Relaxed structures from a DFT study of the Si vacancy at the Si core of the basal 30° Shockley partial in SiC (P63mc)

They can include metastable forms and reference structures, such as a clean host or a free molecule. Learned potentials proposed many of the starting structures, and made any amorphous part.

The defect in the dipole's cell (C448Si447), relaxed in r2SCAN:
895
Lattice="19.1785 -20.1684 -0.681 18.2296 20.1684 0.7312 0 0 12.3107" pbc="T T T"
Si 11.869 0.265 0.047
Si 20.818 -2.198 0.134
C 15.396 -0.329 0.088
C 17.268 -17.959 0.189
Si 20.833 -17.334 0.193
C 20.886 -15.443 0.245
C 20.897 -5.351 0.244
Si 19.105 -4.727 0.23
C 19.052 -2.832 0.159
C 24.432 -2.799 0.186
Si 15.491 -2.218 0.194
Si 26.209 -2.137 0.198
C 15.55 -15.435 0.283
Si 19.112 -14.811 0.256
C 19.137 -12.913 0.288
C 24.502 -12.926 0.317
Si 15.58 -12.288 0.323
Si 20.919 -12.287 0.29
C 15.589 -10.403 0.325
C 20.93 -10.396 0.306
Si 17.365 -9.77 0.303
Si 22.713 -9.763 0.327
C 17.36 -7.877 0.286
C 22.706 -7.861 0.32
Si 15.58 -7.259 0.299
Si 20.918 -7.241 0.287
C 15.562 -5.374 0.272
Si 13.781 -4.755 0.312
Si 24.474 -4.696 0.28
C 13.742 -2.862 0.276
Si 10.249 -2.318 0.337
C 13.802 -12.904 0.363
C 10.255 -10.391 0.427
C 26.289 -10.404 0.387
Si 12.034 -9.774 0.375
C 12.031 -7.892 0.356
Si 10.252 -7.285 0.417
Si 26.286 -7.211 0.394
C 10.249 -5.413 0.422
C 26.281 -5.299 0.36
Si 28.072 -9.768 0.452
C 28.068 -7.856 0.478
Si 8.478 -4.785 0.496
Si 29.896 -4.699 0.544
C 8.486 -2.906 0.535
C 31.673 -5.351 0.597
C 29.94 -2.802 0.604
Si 4.997 -2.222 0.65
Si 8.667 0.248 0.592
C 3.219 -2.846 0.665
Si 31.753 -2.192 0.69
C 5.073 -0.328 0.748
C 31.879 -0.298 0.836
Si 3.324 0.312 0.776
Si 35.42 0.319 0.836
Si 30.142 0.344 0.91
C 3.424 2.202 0.872
Si 7.05 2.787 0.938
C 8.848 2.114 0.989
C 30.201 2.242 1.024
Si 33.738 2.844 0.959
C 7.09 4.685 0.996
Si 5.302 5.338 0.964
Si 7.113 7.86 1.042
Si 28.479 2.971 1.141
Si 10.7 5.296 1.123
Si 32.015 5.374 1.068
C 10.694 7.211 1.126
C 28.489 4.827 1.162
Si 26.709 5.42 1.24
C 26.706 7.297 1.231
Si 12.475 7.852 1.207
Si 28.485 7.905 1.172
C 12.467 9.753 1.217
Si 24.926 10.399 1.227
C 24.928 12.28 1.223
Si 12.474 12.922 1.249
C 24.998 2.253 1.315
C 12.499 4.683 1.259
C 23.182 4.753 1.322
Si 16.078 5.349 1.328
Si 21.404 5.373 1.343
C 16.054 7.246 1.284
C 21.384 7.264 1.31
Si 17.829 7.876 1.305
Si 23.154 7.897 1.284
C 17.819 9.765 1.293
C 23.149 9.776 1.266
Si 14.25 10.389 1.262
Si 19.597 10.398 1.292
C 14.254 12.29 1.282
C 19.604 12.292 1.299
Si 17.828 12.914 1.308
Si 23.158 12.908 1.27
C 17.853 14.804 1.339
C 23.174 14.791 1.3
Si 16.081 15.437 1.338
Si 21.41 15.43 1.337
Si 25.073 0.353 1.437
C 14.342 2.19 1.423
C 19.707 2.216 1.428
Si 12.525 2.785 1.355
Si 17.919 2.837 1.427
Si 23.223 2.865 1.372
C 17.866 4.726 1.359
C 16.132 17.332 1.399
Si 17.921 17.962 1.416
C 23.343 -0.297 1.527
Si 19.807 0.321 1.535
C 18.001 19.856 1.494
C 18.06 -0.321 1.575
Si 14.453 0.299 1.601
C 19.928 -17.964 1.716
Si 18.165 -17.331 1.736
C 16.394 -2.845 1.733
C 21.73 -2.821 1.696
Si 18.15 -2.209 1.687
Si 23.501 -2.18 1.69
C 12.664 -0.352 1.695
C 18.213 -15.441 1.789
Si 16.444 -14.807 1.821
Si 21.789 -14.818 1.796
C 21.816 -12.917 1.821
Si 18.246 -12.29 1.828
C 18.257 -10.401 1.839
Si 20.035 -9.765 1.839
C 14.692 -7.879 1.847
C 20.029 -7.87 1.826
Si 18.246 -7.25 1.817
C 18.225 -5.363 1.781
C 23.582 -5.334 1.821
Si 16.441 -4.738 1.793
Si 21.783 -4.716 1.777
C 27.207 -2.721 1.817
Si 12.828 -2.234 1.808
C 16.466 -12.913 1.851
Si 12.919 -12.275 1.911
Si 23.605 -12.295 1.855
C 12.925 -10.397 1.906
C 23.609 -10.397 1.873
Si 14.699 -9.77 1.866
Si 25.394 -9.761 1.916
C 25.388 -7.848 1.922
Si 12.911 -7.265 1.883
Si 23.598 -7.23 1.863
C 12.893 -5.379 1.867
Si 11.113 -4.758 1.944
Si 27.192 -4.654 1.905
Si 9.363 -9.774 1.975
C 9.361 -7.899 1.962
Si 7.589 -7.276 2.022
Si 28.967 -7.224 2.035
C 7.597 -5.401 2.045
C 11.067 -2.832 1.951
C 28.976 -5.318 2.052
Si 5.838 -4.751 2.105
Si 7.665 -2.259 2.117
Si 29.052 -2.159 2.144
Si 32.581 -4.723 2.16
C 5.876 -2.857 2.163
C 32.632 -2.826 2.227
Si 2.347 -2.21 2.215
C 7.826 -0.368 2.195
Si 34.431 -2.203 2.266
C 2.419 -0.316 2.292
Si 0.665 0.315 2.314
Si 6.025 0.286 2.277
Si 27.635 0.55 2.347
C 34.52 -0.308 2.364
Si 32.762 0.328 2.401
C 6.125 2.174 2.444
Si 4.343 2.819 2.429
C 29.274 -0.294 2.454
C 32.844 2.218 2.494
C 4.393 4.713 2.488
Si 9.782 2.726 2.62
Si 31.091 2.86 2.565
C 9.793 4.645 2.626
C 31.123 4.75 2.613
Si 8.002 5.308 2.56
C 8.012 7.221 2.585
C 27.62 2.369 2.705
Si 29.368 5.418 2.693
C 29.373 7.296 2.702
Si 9.796 7.849 2.654
C 9.789 9.755 2.681
Si 11.571 10.392 2.746
Si 25.852 2.918 2.825
C 25.827 4.791 2.798
Si 13.397 5.329 2.8
Si 24.054 5.397 2.845
C 13.378 7.23 2.761
C 24.042 7.282 2.821
Si 15.156 7.865 2.811
Si 20.494 7.884 2.846
Si 25.817 7.903 2.777
C 15.145 9.758 2.807
C 20.486 9.77 2.83
C 25.814 9.777 2.759
Si 16.927 10.394 2.829
Si 22.262 10.402 2.809
C 11.571 12.3 2.773
C 16.932 12.29 2.842
C 22.268 12.29 2.811
Si 15.153 12.914 2.831
Si 20.495 12.914 2.839
C 11.608 2.135 2.897
C 22.356 2.23 2.93
C 15.193 4.713 2.868
C 20.528 4.736 2.894
Si 18.746 5.361 2.89
C 18.722 7.255 2.85
C 15.178 14.807 2.862
C 20.516 14.8 2.87
Si 18.749 15.435 2.887
C 18.795 17.328 2.945
C 26.055 -0.247 2.99
Si 22.446 0.336 3.047
C 17.039 2.206 2.976
Si 15.24 2.824 2.95
Si 20.577 2.848 2.953
C 15.404 -0.334 3.132
C 20.7 -0.311 3.094
Si 17.15 0.311 3.089
C 19.05 -2.833 3.24
Si 20.815 -2.198 3.214
C 17.267 -17.962 3.264
Si 20.833 -17.341 3.266
C 20.882 -15.457 3.319
Si 19.111 -14.816 3.334
C 15.562 -5.374 3.347
C 20.896 -5.351 3.322
Si 19.104 -4.727 3.309
C 13.743 -2.866 3.333
C 24.449 -2.786 3.262
Si 15.492 -2.222 3.259
Si 26.237 -2.117 3.281
Si 11.792 0.254 3.296
C 15.55 -15.436 3.359
C 13.8 -12.904 3.438
C 19.134 -12.917 3.36
C 24.509 -12.924 3.392
Si 15.576 -12.287 3.393
Si 20.907 -12.281 3.365
C 15.589 -10.402 3.397
C 20.928 -10.396 3.381
Si 17.364 -9.768 3.376
Si 22.713 -9.765 3.407
C 12.032 -7.892 3.434
C 17.359 -7.876 3.36
C 22.705 -7.863 3.399
Si 15.58 -7.259 3.376
Si 20.918 -7.242 3.362
C 26.283 -5.299 3.435
Si 13.782 -4.757 3.384
Si 24.48 -4.688 3.356
C 10.255 -10.389 3.505
C 26.291 -10.403 3.464
Si 12.035 -9.774 3.452
Si 28.074 -9.768 3.529
Si 10.252 -7.287 3.486
Si 26.287 -7.211 3.47
C 10.247 -5.416 3.492
C 28.069 -7.855 3.555
Si 8.476 -4.791 3.584
Si 29.894 -4.7 3.626
C 8.474 -2.918 3.646
Si 10.229 -2.317 3.598
C 31.673 -5.351 3.675
C 3.22 -2.845 3.737
C 29.936 -2.804 3.694
Si 4.999 -2.223 3.719
Si 31.748 -2.188 3.774
C 5.083 -0.329 3.791
Si 3.329 0.309 3.833
Si 8.594 0.262 3.841
C 31.86 -0.294 3.932
Si 35.421 0.318 3.913
C 3.427 2.198 3.947
Si 30.102 0.352 4.005
Si 7.037 2.801 4.023
Si 33.738 2.844 4.036
Si 5.3 5.341 4.045
C 8.813 2.137 4.086
C 30.204 2.24 4.109
C 7.084 4.694 4.075
Si 32.016 5.374 4.145
Si 7.119 7.861 4.12
C 10.219 -0.507 4.16
Si 28.474 2.928 4.228
C 28.485 4.803 4.244
Si 10.702 5.296 4.197
C 10.694 7.211 4.201
C 12.505 4.688 4.33
Si 26.712 5.415 4.318
C 26.708 7.295 4.309
Si 12.476 7.852 4.284
Si 28.485 7.907 4.25
C 12.467 9.753 4.294
C 23.149 9.776 4.343
Si 14.25 10.389 4.34
Si 24.926 10.4 4.304
C 24.929 12.281 4.3
Si 12.473 12.922 4.326
Si 23.158 12.909 4.345
C 24.998 2.262 4.389
Si 12.538 2.796 4.426
Si 23.224 2.866 4.447
C 17.865 4.725 4.437
C 23.182 4.754 4.399
Si 16.077 5.348 4.406
Si 21.405 5.373 4.42
C 16.053 7.245 4.362
C 21.384 7.265 4.387
Si 17.829 7.875 4.382
Si 23.154 7.897 4.361
C 17.819 9.765 4.37
Si 19.597 10.398 4.37
C 14.254 12.29 4.36
C 19.604 12.291 4.377
Si 17.828 12.914 4.386
C 17.853 14.803 4.417
C 23.174 14.792 4.373
Si 16.081 15.437 4.416
Si 21.41 15.43 4.412
Si 25.113 0.37 4.498
C 14.358 2.191 4.495
C 19.704 2.215 4.507
Si 17.916 2.835 4.506
C 16.132 17.332 4.477
Si 17.922 17.962 4.494
C 23.363 -0.288 4.587
Si 19.797 0.32 4.615
C 18.002 19.857 4.573
C 21.915 -12.987 4.742
C 18.042 -0.32 4.656
Si 14.538 0.298 4.663
C 19.932 -17.964 4.796
Si 18.164 -17.338 4.811
C 16.383 -2.841 4.811
C 21.734 -2.819 4.771
Si 18.143 -2.208 4.765
Si 23.506 -2.173 4.762
C 12.848 -0.367 4.751
C 18.211 -15.454 4.861
Si 16.445 -14.807 4.897
Si 21.794 -14.829 4.865
C 16.455 -12.912 4.921
Si 18.243 -12.278 4.888
Si 23.62 -12.285 4.946
C 18.253 -10.397 4.913
Si 14.706 -9.777 4.944
Si 20.028 -9.771 4.907
C 14.705 -7.893 4.925
C 20.025 -7.862 4.899
Si 18.242 -7.249 4.894
Si 23.601 -7.227 4.938
C 12.928 -5.418 4.944
C 18.221 -5.361 4.859
C 23.584 -5.332 4.894
Si 16.435 -4.736 4.872
Si 21.784 -4.716 4.854
C 27.198 -2.731 4.898
Si 12.874 -2.261 4.881
Si 12.922 -12.274 4.99
C 12.927 -10.396 4.984
C 23.615 -10.394 4.952
Si 25.4 -9.758 4.994
C 9.364 -7.891 5.04
C 25.391 -7.846 4.999
Si 12.929 -7.286 4.961
Si 11.154 -4.838 5.018
Si 27.189 -4.657 4.983
C 11.168 -3.009 5.02
Si 9.365 -9.771 5.053
Si 7.588 -7.278 5.101
Si 28.967 -7.225 5.113
C 7.59 -5.406 5.125
C 28.974 -5.322 5.13
Si 5.828 -4.757 5.183
Si 32.583 -4.724 5.237
C 5.843 -2.871 5.243
Si 7.602 -2.253 5.199
Si 29.023 -2.148 5.223
C 32.637 -2.829 5.303
Si 2.354 -2.211 5.293
Si 34.433 -2.203 5.342
C 7.616 -0.36 5.295
C 2.438 -0.316 5.369
C 34.527 -0.308 5.439
Si 0.675 0.314 5.393
Si 5.93 0.3 5.368
C 29.162 -0.263 5.515
Si 32.774 0.33 5.47
C 6.104 2.183 5.525
Si 4.337 2.824 5.509
C 32.848 2.22 5.572
Si 31.096 2.863 5.639
C 4.396 4.705 5.567
Si 8.005 5.309 5.636
Si 9.801 2.739 5.687
C 9.799 4.652 5.702
C 31.126 4.752 5.69
C 8.014 7.221 5.664
Si 9.798 7.848 5.731
C 27.591 2.373 5.778
Si 29.371 5.421 5.763
C 13.376 7.228 5.84
C 29.376 7.297 5.777
C 9.79 9.755 5.758
C 25.816 9.779 5.836
Si 11.572 10.392 5.824
C 10.245 -0.516 5.899
Si 25.837 2.929 5.899
C 15.191 4.712 5.949
C 25.821 4.798 5.877
Si 13.395 5.325 5.881
Si 24.051 5.401 5.922
C 18.722 7.255 5.928
C 24.041 7.284 5.898
Si 15.155 7.865 5.889
Si 20.494 7.884 5.924
Si 25.817 7.904 5.854
C 15.145 9.758 5.885
C 20.487 9.77 5.907
Si 16.926 10.393 5.907
Si 22.263 10.403 5.887
C 11.571 12.3 5.85
C 16.932 12.29 5.92
C 22.269 12.291 5.888
Si 15.154 12.914 5.908
Si 20.496 12.915 5.917
C 15.179 14.806 5.94
C 20.518 14.801 5.947
C 25.948 -0.285 6.046
C 11.639 2.154 5.956
C 22.36 2.23 6.007
Si 15.236 2.823 6.031
Si 20.579 2.847 6.03
C 20.529 4.736 5.971
Si 18.747 5.361 5.967
Si 18.75 15.435 5.965
C 18.798 17.329 6.023
Si 22.458 0.336 6.114
Si 27.59 0.554 6.141
C 17.036 2.206 6.058
C 15.395 -0.329 6.243
C 20.708 -0.311 6.166
Si 11.869 0.265 6.202
Si 17.146 0.312 6.187
C 17.268 -17.961 6.345
Si 20.833 -17.334 6.349
C 19.052 -2.833 6.315
C 24.432 -2.799 6.341
Si 15.491 -2.218 6.349
Si 20.818 -2.199 6.289
C 15.552 -15.434 6.439
C 20.884 -15.426 6.4
Si 19.102 -14.823 6.408
C 18.935 -12.977 6.437
C 17.361 -7.877 6.441
Si 20.918 -7.248 6.442
C 15.562 -5.374 6.428
C 20.897 -5.354 6.399
Si 19.106 -4.728 6.386
Si 24.474 -4.695 6.435
C 13.742 -2.862 6.431
Si 26.209 -2.137 6.353
C 13.804 -12.903 6.519
C 24.514 -12.929 6.473
Si 15.584 -12.289 6.478
C 15.592 -10.403 6.48
C 26.293 -10.402 6.542
C 20.932 -10.193 6.471
Si 12.036 -9.774 6.531
Si 17.368 -9.77 6.458
Si 22.734 -9.763 6.486
C 12.032 -7.892 6.512
C 22.715 -7.85 6.476
Si 15.581 -7.26 6.455
Si 26.287 -7.21 6.549
C 26.281 -5.298 6.515
Si 13.781 -4.755 6.467
Si 10.25 -2.318 6.492
C 10.256 -10.391 6.582
Si 28.075 -9.768 6.608
C 28.069 -7.855 6.633
Si 10.252 -7.285 6.573
C 10.249 -5.414 6.577
Si 8.479 -4.785 6.651
Si 29.896 -4.699 6.699
C 8.487 -2.907 6.691
Si 8.668 0.246 6.747
C 31.673 -5.351 6.752
C 3.219 -2.846 6.821
C 29.94 -2.802 6.759
Si 4.997 -2.223 6.805
Si 31.753 -2.192 6.845
C 5.073 -0.328 6.904
Si 3.323 0.31 6.932
C 31.88 -0.298 6.991
Si 35.42 0.318 6.992
C 3.423 2.201 7.028
Si 30.142 0.344 7.065
C 8.849 2.113 7.145
Si 7.052 2.785 7.093
Si 33.739 2.845 7.115
Si 5.305 5.333 7.12
C 30.202 2.242 7.18
C 7.094 4.684 7.152
Si 32.017 5.375 7.223
Si 7.122 7.86 7.198
Si 28.48 2.971 7.297
C 28.49 4.827 7.318
Si 10.7 5.296 7.278
C 10.694 7.211 7.28
Si 28.486 7.905 7.327
C 12.499 4.683 7.414
Si 26.709 5.42 7.395
C 16.054 7.246 7.439
C 26.707 7.298 7.387
Si 12.475 7.852 7.362
Si 23.154 7.897 7.44
C 12.467 9.753 7.372
C 17.819 9.765 7.448
C 23.149 9.776 7.421
Si 14.25 10.389 7.417
Si 19.597 10.399 7.448
Si 24.926 10.399 7.383
C 14.254 12.29 7.437
C 24.928 12.28 7.378
Si 12.474 12.922 7.404
Si 23.158 12.908 7.425
C 24.998 2.252 7.47
Si 12.525 2.785 7.51
Si 23.223 2.865 7.527
C 17.866 4.726 7.514
C 23.182 4.753 7.477
Si 16.078 5.349 7.483
Si 21.404 5.373 7.498
C 21.384 7.264 7.465
Si 17.829 7.876 7.46
C 19.604 12.292 7.455
Si 17.828 12.914 7.464
C 17.853 14.804 7.494
C 23.174 14.791 7.456
Si 16.081 15.437 7.494
Si 21.41 15.43 7.492
Si 25.073 0.353 7.592
C 14.342 2.19 7.578
C 19.707 2.216 7.584
Si 17.919 2.837 7.583
C 16.132 17.332 7.555
Si 17.922 17.962 7.572
C 18.002 19.856 7.65
C 18.059 -0.321 7.731
C 23.343 -0.297 7.682
Si 19.807 0.321 7.691
Si 18.15 -2.209 7.842
Si 23.501 -2.181 7.845
C 12.663 -0.351 7.85
Si 14.453 0.299 7.756
C 19.93 -17.961 7.873
Si 18.164 -17.335 7.895
Si 21.796 -14.817 7.946
C 18.223 -5.36 7.937
Si 16.44 -4.737 7.949
Si 21.782 -4.717 7.932
C 16.393 -2.844 7.888
C 21.73 -2.821 7.851
C 18.212 -15.451 7.951
Si 16.447 -14.806 7.978
C 16.461 -12.912 8.015
Si 18.25 -12.276 8.004
Si 23.633 -12.281 8.006
C 18.254 -10.395 8.001
C 23.621 -10.39 8.03
Si 14.701 -9.771 8.022
Si 20.026 -9.761 8.017
C 14.693 -7.88 8.003
C 20.024 -7.856 7.992
Si 12.912 -7.266 8.039
Si 18.243 -7.247 7.975
Si 23.602 -7.226 8.021
C 12.894 -5.379 8.023
C 23.583 -5.331 7.977
C 27.207 -2.721 7.972
Si 12.828 -2.234 7.963
C 21.922 -12.969 8.142
Si 12.922 -12.275 8.068
C 12.926 -10.397 8.061
Si 9.363 -9.774 8.13
Si 25.403 -9.755 8.073
C 9.361 -7.899 8.117
C 25.392 -7.845 8.078
Si 11.113 -4.758 8.099
Si 27.192 -4.654 8.06
C 11.067 -2.832 8.106
Si 7.589 -7.277 8.177
Si 28.967 -7.223 8.19
C 7.597 -5.401 8.2
C 28.976 -5.318 8.207
Si 5.838 -4.751 8.26
Si 32.581 -4.723 8.315
C 5.876 -2.857 8.319
Si 7.665 -2.26 8.272
Si 29.052 -2.159 8.299
C 32.632 -2.826 8.383
Si 2.347 -2.21 8.371
Si 34.431 -2.203 8.421
C 7.827 -0.369 8.35
C 2.419 -0.316 8.448
Si 6.026 0.285 8.432
C 34.52 -0.308 8.52
Si 0.666 0.316 8.47
Si 27.635 0.55 8.502
C 29.274 -0.293 8.61
Si 32.762 0.329 8.556
C 6.127 2.171 8.6
C 32.844 2.219 8.649
Si 4.346 2.816 8.584
C 4.399 4.705 8.64
Si 31.092 2.861 8.72
Si 8.004 5.308 8.715
C 8.015 7.221 8.742
Si 9.782 2.726 8.775
C 9.794 4.645 8.781
C 31.124 4.75 8.768
Si 29.369 5.418 8.849
Si 9.798 7.849 8.809
C 9.79 9.755 8.837
C 27.62 2.369 8.86
C 13.377 7.23 8.916
C 29.375 7.296 8.858
Si 25.817 7.903 8.932
C 25.815 9.777 8.914
Si 11.572 10.392 8.902
C 11.571 12.3 8.928
Si 25.852 2.918 8.98
C 15.192 4.713 9.023
C 20.528 4.736 9.049
C 25.827 4.791 8.953
Si 13.397 5.329 8.955
Si 18.746 5.361 9.046
Si 24.054 5.397 9
C 18.722 7.255 9.006
C 24.043 7.282 8.976
Si 15.156 7.865 8.967
Si 20.494 7.884 9.001
C 15.145 9.758 8.962
C 20.486 9.77 8.985
Si 16.926 10.394 8.984
Si 22.262 10.402 8.965
C 16.932 12.29 8.998
C 22.267 12.29 8.966
Si 15.153 12.914 8.986
Si 20.495 12.914 8.994
C 15.178 14.807 9.017
C 20.516 14.8 9.025
Si 18.749 15.434 9.043
C 26.055 -0.247 9.145
C 11.608 2.135 9.052
C 17.039 2.206 9.131
C 22.356 2.23 9.086
Si 15.24 2.824 9.106
Si 20.577 2.848 9.108
C 18.795 17.328 9.1
C 20.7 -0.311 9.249
Si 17.15 0.311 9.245
Si 22.446 0.336 9.202
C 15.404 -0.334 9.288
C 17.267 -17.961 9.424
Si 20.835 -17.336 9.425
C 19.05 -2.832 9.395
C 24.449 -2.786 9.418
Si 15.492 -2.221 9.414
Si 20.815 -2.198 9.37
Si 26.237 -2.117 9.437
C 15.551 -15.435 9.516
C 20.885 -15.448 9.478
Si 19.113 -14.812 9.487
C 19.138 -12.913 9.525
Si 20.911 -12.272 9.525
C 20.929 -10.389 9.545
Si 17.363 -9.768 9.539
C 17.358 -7.876 9.519
Si 15.58 -7.259 9.533
Si 20.918 -7.238 9.524
C 15.562 -5.374 9.502
C 20.897 -5.349 9.48
Si 13.782 -4.757 9.54
Si 19.104 -4.726 9.465
Si 24.48 -4.688 9.513
C 13.743 -2.866 9.488
Si 11.792 0.255 9.451
C 13.801 -12.904 9.598
C 24.518 -12.922 9.556
Si 15.578 -12.287 9.56
C 15.589 -10.402 9.557
C 26.294 -10.402 9.621
Si 12.035 -9.774 9.607
Si 22.715 -9.761 9.56
C 12.032 -7.892 9.589
C 22.705 -7.86 9.553
Si 10.252 -7.287 9.641
Si 26.288 -7.21 9.627
C 10.247 -5.416 9.647
C 26.284 -5.298 9.592
C 10.255 -10.389 9.66
Si 28.075 -9.767 9.686
C 28.069 -7.854 9.711
Si 8.476 -4.791 9.74
C 31.673 -5.351 9.83
Si 29.894 -4.7 9.782
C 8.474 -2.917 9.801
C 29.936 -2.804 9.849
Si 10.229 -2.317 9.753
C 3.22 -2.845 9.892
Si 4.999 -2.222 9.875
Si 31.748 -2.188 9.93
C 5.082 -0.328 9.947
Si 3.328 0.311 9.989
Si 8.594 0.262 9.996
C 31.86 -0.294 10.087
Si 35.421 0.318 10.07
C 3.427 2.2 10.102
Si 30.102 0.352 10.16
C 8.813 2.138 10.241
Si 7.037 2.802 10.178
Si 33.738 2.845 10.192
C 7.084 4.694 10.231
Si 5.301 5.343 10.196
C 10.218 -0.507 10.315
C 30.204 2.24 10.264
Si 32.017 5.374 10.301
Si 7.124 7.861 10.278
Si 28.474 2.928 10.383
C 28.485 4.803 10.399
Si 10.702 5.296 10.353
C 10.694 7.211 10.357
Si 12.476 7.852 10.44
Si 28.485 7.907 10.405
C 24.998 2.262 10.545
C 12.505 4.688 10.486
Si 26.711 5.415 10.474
C 16.053 7.245 10.517
C 21.384 7.265 10.542
C 26.708 7.295 10.464
Si 17.829 7.875 10.538
Si 23.153 7.897 10.517
C 12.467 9.753 10.45
C 17.819 9.765 10.526
C 23.149 9.776 10.498
Si 14.25 10.389 10.495
Si 19.597 10.398 10.526
Si 24.926 10.4 10.46
C 14.254 12.29 10.515
C 19.604 12.291 10.533
C 24.929 12.281 10.455
Si 12.473 12.922 10.482
Si 17.828 12.914 10.542
Si 23.158 12.909 10.5
C 23.174 14.792 10.529
Si 12.538 2.796 10.581
Si 23.224 2.866 10.602
C 17.865 4.725 10.592
C 23.182 4.754 10.554
Si 16.077 5.348 10.562
Si 21.405 5.373 10.575
C 17.853 14.803 10.573
Si 16.081 15.437 10.572
Si 21.41 15.43 10.567
C 16.132 17.332 10.632
Si 17.922 17.962 10.65
C 23.363 -0.288 10.743
Si 25.113 0.37 10.653
C 14.358 2.191 10.65
C 19.704 2.216 10.663
Si 17.916 2.835 10.661
C 18.002 19.857 10.728
C 18.042 -0.319 10.811
Si 14.537 0.298 10.818
Si 19.797 0.32 10.77
C 21.735 -2.818 10.927
Si 18.143 -2.208 10.92
Si 23.506 -2.172 10.918
C 12.848 -0.366 10.907
C 19.932 -17.963 10.951
Si 18.166 -17.331 10.97
C 18.214 -15.44 11.023
Si 21.787 -14.811 11.025
C 18.222 -5.361 11.015
Si 16.436 -4.736 11.027
Si 21.785 -4.713 11.009
C 16.383 -2.841 10.967
Si 12.874 -2.261 11.037
Si 16.444 -14.806 11.055
C 16.467 -12.912 11.087
C 21.816 -12.912 11.065
Si 12.92 -12.274 11.146
Si 18.247 -12.288 11.068
Si 23.608 -12.294 11.085
C 12.926 -10.396 11.139
C 18.256 -10.399 11.075
C 23.61 -10.396 11.105
Si 14.703 -9.775 11.101
Si 20.035 -9.762 11.079
Si 25.396 -9.759 11.149
C 14.703 -7.892 11.081
C 20.028 -7.868 11.062
Si 12.928 -7.285 11.117
Si 18.244 -7.249 11.052
Si 23.599 -7.229 11.095
C 12.927 -5.418 11.1
C 23.583 -5.334 11.051
Si 27.189 -4.657 11.139
C 27.198 -2.731 11.053
Si 9.364 -9.771 11.208
C 9.364 -7.891 11.196
C 25.389 -7.847 11.154
Si 11.153 -4.837 11.173
C 11.167 -3.008 11.176
Si 7.587 -7.278 11.256
Si 28.967 -7.225 11.269
C 7.589 -5.405 11.281
C 28.974 -5.322 11.286
Si 5.828 -4.756 11.339
Si 32.583 -4.724 11.392
C 5.843 -2.87 11.398
Si 7.601 -2.251 11.354
Si 2.354 -2.21 11.448
Si 29.023 -2.148 11.378
C 32.636 -2.829 11.458
Si 34.433 -2.203 11.498
C 7.614 -0.358 11.451
C 2.437 -0.315 11.524
Si 0.674 0.315 11.548
Si 5.928 0.303 11.523
C 34.526 -0.309 11.595
Si 32.773 0.33 11.625
C 29.161 -0.263 11.67
C 6.101 2.189 11.68
C 32.847 2.219 11.727
Si 4.333 2.832 11.664
C 4.387 4.722 11.719
Si 9.8 2.74 11.843
Si 31.095 2.863 11.794
C 31.125 4.751 11.845
Si 8.004 5.31 11.792
C 8.015 7.221 11.823
C 27.59 2.372 11.933
C 9.799 4.652 11.858
Si 29.37 5.42 11.918
C 29.374 7.297 11.933
Si 9.798 7.848 11.888
C 9.79 9.755 11.915
C 25.821 4.798 12.032
Si 13.395 5.325 12.036
C 13.376 7.228 11.995
Si 15.155 7.865 12.045
Si 25.817 7.904 12.009
C 15.145 9.758 12.04
C 25.815 9.779 11.991
Si 11.572 10.392 11.98
Si 22.263 10.402 12.042
C 11.571 12.3 12.006
C 22.269 12.291 12.044
C 10.245 -0.515 12.055
C 11.639 2.154 12.112
Si 25.837 2.929 12.054
C 15.191 4.713 12.104
C 20.529 4.736 12.126
Si 18.747 5.361 12.123
Si 24.051 5.401 12.078
C 18.722 7.255 12.083
C 24.041 7.284 12.054
Si 20.494 7.884 12.079
C 20.487 9.77 12.063
Si 16.926 10.393 12.062
C 16.932 12.29 12.075
Si 15.154 12.914 12.064
Si 20.496 12.915 12.072
C 15.179 14.806 12.095
C 20.518 14.802 12.103
Si 18.75 15.435 12.121
C 25.948 -0.285 12.202
C 17.036 2.206 12.213
C 22.36 2.23 12.163
Si 15.237 2.823 12.187
Si 20.579 2.847 12.185
C 18.798 17.33 12.178
C 20.708 -0.31 12.322
Si 17.146 0.312 12.343
Si 22.458 0.336 12.269
Si 27.59 0.554 12.296
